Relaxed surfaces of BaAuGa (P213)

Miller indices refer to the conventional cell with roughly a = 6.9 Å. A slab's termination, or an adsorbate's site, needn't be the most stable one. Unless it was free, the lattice is the bulk crystal's, which may come from another functional.

A (201) slab (12 Au, 12 Ba and 12 Ga atoms), relaxed in RPBE:
36
Lattice="7.1283 0 0 0 15.9395 0 0 0 24.8227" pbc="T T F"
Ga 4.482 5.715 8.67
Au 4.705 15.908 8.715
Au 2.678 3.877 8.778
Ba 2.71 13.246 8.853
Ba 4.287 9.226 8.987
Ga 2.577 1.328 9.093
Ga 6.543 14.242 9.303
Ba 6.424 2.714 9.475
Ga 0.729 10.225 9.499
Ba 0.872 6.692 9.562
Au 5.986 11.889 10.117
Au 1.036 15.82 10.556
Au 4.696 6.484 11.113
Au 2.313 10.094 11.579
Ga 4.125 11.925 11.92
Ba 2.731 3.702 12.067
Ba 4.321 15.617 12.08
Ga 6.48 5.011 12.321
Ga 2.915 7.741 12.502
Ba 0.757 13.074 12.743
Ba 6.296 9.05 12.755
Ga 0.56 0.826 12.903
Au 5.878 2.658 13.244
Au 1.132 6.268 13.71
Au 4.6 12.871 14.267
Au 2.422 0.862 14.706
Ga 4.293 2.526 15.323
Ba 4.436 6.059 15.261
Ba 2.859 10.037 15.347
Ga 2.979 14.449 15.52
Ga 6.142 11.424 15.73
Ba 0.723 3.526 15.836
Au 6.242 8.874 16.045
Ba 6.274 15.445 15.97
Au 1.141 12.783 16.108
Ga 0.918 7.036 16.153

A (201) slab with CO added as an adsorbate (12 Au, 12 Ba, 1 C, 12 Ga and 1 O atoms), relaxed in RPBE with the first 23 atoms held:
38
Lattice="7.1283 0 0 0 15.9395 0 0 0 24.8227" pbc="T T F"
Ga 4.482 5.715 7.42
Au 2.678 3.877 7.528
Au 4.705 15.908 7.465
Ba 2.71 13.246 7.603
Ba 4.287 9.226 7.737
Ga 2.577 1.328 7.843
Ga 6.543 14.242 8.053
Ba 6.424 2.714 8.225
Ga 0.729 10.225 8.249
Ba 0.872 6.692 8.312
Au 5.986 11.889 8.867
Au 1.036 15.82 9.306
Au 4.696 6.484 9.863
Au 2.313 10.094 10.329
Ga 4.125 11.925 10.67
Ba 2.731 3.702 10.817
Ba 4.321 15.617 10.83
Ga 6.48 5.011 11.071
Ga 2.915 7.741 11.252
Ba 6.296 9.05 11.505
Ba 0.757 13.074 11.493
Ga 0.56 0.826 11.653
Au 5.878 2.658 11.994
Au 1.122 6.269 12.457
Au 4.564 12.854 13.006
Au 2.361 0.719 13.468
Ga 4.101 2.624 13.959
Ba 4.446 6.092 14.032
Ba 2.833 10.019 14.079
Ga 2.969 14.355 14.347
Ga 6.082 11.412 14.485
Ba 0.731 3.503 14.695
Au 6.257 8.869 14.784
Ba 6.248 15.484 14.815
Ga 0.925 7.028 14.899
Au 1.096 12.724 14.87
C 5.271 2.209 15.428
O 6.147 1.989 16.291

A (201) slab with CO added as an adsorbate (12 Au, 12 Ba, 1 C, 12 Ga and 1 O atoms), relaxed in RPBE with the first 23 atoms held:
38
Lattice="7.1283 0 0 0 15.9395 0 0 0 24.8227" pbc="T T F"
Ga 4.482 5.715 7.42
Au 2.678 3.877 7.528
Au 4.705 15.908 7.465
Ba 2.71 13.246 7.603
Ba 4.287 9.226 7.737
Ga 2.577 1.328 7.843
Ga 6.543 14.242 8.053
Ba 6.424 2.714 8.225
Ga 0.729 10.225 8.249
Ba 0.872 6.692 8.312
Au 5.986 11.889 8.867
Au 1.036 15.82 9.306
Au 4.696 6.484 9.863
Au 2.313 10.094 10.329
Ga 4.125 11.925 10.67
Ba 2.731 3.702 10.817
Ba 4.321 15.617 10.83
Ga 6.48 5.011 11.071
Ga 2.915 7.741 11.252
Ba 6.296 9.05 11.505
Ba 0.757 13.074 11.493
Ga 0.56 0.826 11.653
Au 5.878 2.658 11.994
Au 1.138 6.276 12.469
Au 4.591 12.871 13.008
Au 2.388 0.783 13.461
Ga 4.226 2.497 13.98
Ba 4.514 6.053 14.077
Ba 2.88 10.051 14.108
Ga 2.977 14.396 14.301
Ga 6.121 11.426 14.454
Ba 0.737 3.51 14.619
Ba 6.249 15.409 14.731
Au 6.349 8.907 14.773
Au 1.122 12.759 14.873
Ga 1.243 7.178 14.987
C 7.01 6.086 15.842
O 6.189 5.321 16.338
